Relaxed surfaces of Ir2ScAl (Fm-3m)

Miller indices refer to the conventional cell with roughly a = 6.2 Å. A slab's termination, or an adsorbate's site, needn't be the most stable one. Unless it was free, the lattice is the bulk crystal's, which may come from another functional.

A (110) slab (7 Al, 14 Ir and 7 Sc atoms), relaxed in r2SCAN:
28
Lattice="4.3844 0 0 0 6.2004 0 0 0 28.0531" pbc="T T F"
Sc 0 3.1 7.24
Al 0 0 7.427
Ir 2.192 1.432 7.567
Ir 2.192 4.768 7.567
Ir 0 1.588 9.624
Al 2.192 3.1 9.551
Ir 0 4.613 9.624
Sc 2.192 0 9.676
Al 0 0 11.815
Sc 0 3.1 11.818
Ir 2.192 1.56 11.851
Ir 2.192 4.641 11.851
Sc 2.192 0 14.027
Ir 0 1.551 14.027
Al 2.192 3.1 14.027
Ir 0 4.649 14.027
Al 0 0 16.238
Ir 2.192 1.56 16.202
Sc 0 3.1 16.236
Ir 2.192 4.641 16.202
Sc 2.192 0 18.377
Ir 0 1.588 18.429
Ir 0 4.613 18.429
Al 2.192 3.1 18.502
Ir 2.192 1.432 20.486
Ir 2.192 4.768 20.486
Al 0 0 20.626
Sc 0 3.1 20.813

A (100) slab (10 Al, 20 Ir and 10 Sc atoms), relaxed in r2SCAN:
40
Lattice="6.2004 0 0 0 6.2004 0 0 0 30.4011" pbc="T T F"
Ir 1.55 1.55 7.71
Ir 1.55 4.65 7.71
Sc 3.215 0 8.818
Sc 6.085 3.1 8.818
Al 0.09 0 9.081
Al 3.01 3.1 9.081
Ir 4.65 1.55 10.498
Ir 4.65 4.65 10.498
Ir 1.55 1.55 10.559
Ir 1.55 4.65 10.559
Al 3.114 0 12.067
Sc 6.192 0 12.1
Sc 3.108 3.1 12.1
Al 6.187 3.1 12.067
Ir 1.55 1.55 13.646
Ir 1.55 4.65 13.646
Ir 4.65 1.55 13.652
Ir 4.65 4.65 13.652
Sc 3.099 0 15.201
Al 6.195 0 15.201
Sc 0.001 3.1 15.201
Al 3.106 3.1 15.201
Ir 4.65 1.55 16.749
Ir 4.65 4.65 16.749
Ir 1.55 1.55 16.755
Ir 1.55 4.65 16.755
Al 3.114 0 18.334
Sc 6.192 0 18.301
Sc 3.108 3.1 18.301
Al 6.187 3.1 18.334
Ir 1.55 1.55 19.842
Ir 1.55 4.65 19.842
Ir 4.65 1.55 19.903
Ir 4.65 4.65 19.903
Al 0.09 0 21.32
Al 3.01 3.1 21.32
Sc 3.215 0 21.583
Sc 6.085 3.1 21.583
Ir 1.55 1.55 22.691
Ir 1.55 4.65 22.691

A (331) slab (16 Al, 32 Ir and 16 Sc atoms), relaxed in r2SCAN:
64
Lattice="8.7687 0 0 2.1922 9.5555 0 0 0 26.2798" pbc="T T F"
Sc 4.387 2.9 7.508
Ir 2.237 1.363 8.047
Ir 6.521 1.371 8.051
Al 6.577 9.516 8.185
Al 10.955 9.534 8.19
Sc 2.194 6.49 8.619
Sc 6.572 6.474 8.644
Ir 4.389 8.125 8.609
Ir 8.759 8.131 8.636
Ir 4.382 4.962 9.243
Ir 8.77 4.975 9.358
Al 2.175 3.506 9.522
Al 6.593 3.505 9.527
Ir 8.77 2.073 9.864
Ir 4.383 2.017 9.998
Sc 2.181 0.486 10.368
Sc 6.588 0.493 10.372
Ir 2.195 8.471 10.636
Ir 6.575 8.487 10.67
Al 4.389 7.026 10.934
Al 8.764 7.013 10.946
Ir 2.208 5.556 11.298
Ir 6.56 5.553 11.314
Sc 4.386 4.043 11.701
Sc 8.766 4.028 11.708
Ir 2.204 2.53 12.085
Ir 6.565 2.532 12.095
Al 8.768 1.014 12.399
Al 4.385 0.98 12.463
Ir 4.383 9.033 12.822
Ir 8.771 9.036 12.822
Sc 2.192 7.55 13.13
Sc 6.577 7.538 13.149
Ir 4.386 6.055 13.457
Ir 8.766 6.052 13.458
Al 2.191 4.552 13.817
Al 6.577 4.518 13.881
Ir 4.373 3.002 14.195
Ir 8.781 3 14.185
Sc 2.191 1.49 14.579
Sc 6.579 1.504 14.571
Ir 2.209 9.535 14.966
Ir 6.561 9.532 14.981
Al 4.38 8.062 15.345
Al 8.773 8.075 15.334
Ir 2.193 6.6 15.61
Ir 6.574 6.617 15.644
Sc 4.395 5.046 15.912
Sc 8.757 5.039 15.908
Ir 2.194 3.515 16.282
Ir 6.575 3.459 16.416
Al 4.401 2.026 16.757
Al 8.752 2.027 16.752
Ir 6.576 0.557 16.922
Ir 2.194 0.57 17.037
Ir 8.778 6.957 17.644
Sc 2.196 8.613 17.636
Ir 4.38 6.962 17.671
Sc 6.575 8.597 17.66
Al 2.191 5.571 18.095
Al 6.583 5.554 18.09
Ir 4.339 4.169 18.232
Ir 8.824 4.161 18.229
Sc 2.19 2.632 18.771

A (210) slab (16 Al, 32 Ir and 16 Sc atoms), relaxed in r2SCAN:
64
Lattice="7.5939 0 0 -2.5313 11.3204 0 0 0 25.9917" pbc="T T F"
Ir 6.272 2.413 7.716
Ir -0.102 4.998 7.743
Sc 4.922 4.594 7.993
Sc -0.046 10.206 8.08
Al 3.863 1.755 8.224
Al -1.2 7.247 8.224
Ir 1.446 1.163 8.84
Ir 2.512 3.817 8.88
Ir 5.193 9.392 8.91
Ir 3.992 6.909 8.957
Sc 6.392 0.423 9.233
Sc 1.404 6.291 9.28
Al 0.019 3.352 9.614
Al 2.613 9.041 9.566
Ir 1.327 11.272 10.143
Ir 5.093 2.813 10.236
Ir 0.111 8.488 10.16
Ir -1.213 5.618 10.251
Al 3.813 5.079 10.843
Al -1.253 10.756 10.849
Sc 2.549 2.235 10.941
Sc 5.131 7.914 11
Ir -0.036 1.654 11.557
Ir 1.288 4.563 11.573
Ir 2.537 7.337 11.604
Ir 3.806 10.219 11.582
Al 5.058 1.125 12.297
Sc 6.357 3.941 12.308
Al 0.026 6.785 12.288
Sc 1.286 9.625 12.294
Ir 2.513 0.55 13.011
Ir 3.815 3.412 12.981
Ir 5.051 6.178 12.982
Ir -1.254 9.105 13.01
Sc 7.565 0.022 13.683
Al 1.27 2.837 13.695
Sc 2.511 5.658 13.698
Al 3.771 8.497 13.704
Ir 6.364 2.308 14.434
Ir -0.009 5.063 14.41
Ir 1.26 7.945 14.388
Ir 2.509 10.719 14.418
Sc -1.334 7.368 14.992
Sc 3.779 1.727 15.051
Al 5.05 4.527 15.143
Al -0.016 10.204 15.149
Ir 5.01 9.664 15.741
Ir 1.235 1.15 15.756
Ir 2.47 4.011 15.848
Ir 3.686 6.794 15.832
Al 6.31 0.61 16.378
Al 1.184 6.241 16.425
Sc 2.393 8.991 16.711
Sc -0.063 3.539 16.758
Ir -0.195 8.373 17.035
Ir 3.816 0.145 17.111
Ir 6.198 5.891 17.082
Ir 4.882 2.799 17.152
Al 2.466 2.207 17.768
Al 4.997 8.035 17.768
Sc 3.843 5.076 17.912
Sc -1.125 10.688 17.999
Ir 3.899 10.285 18.249
Ir 0.056 1.549 18.276
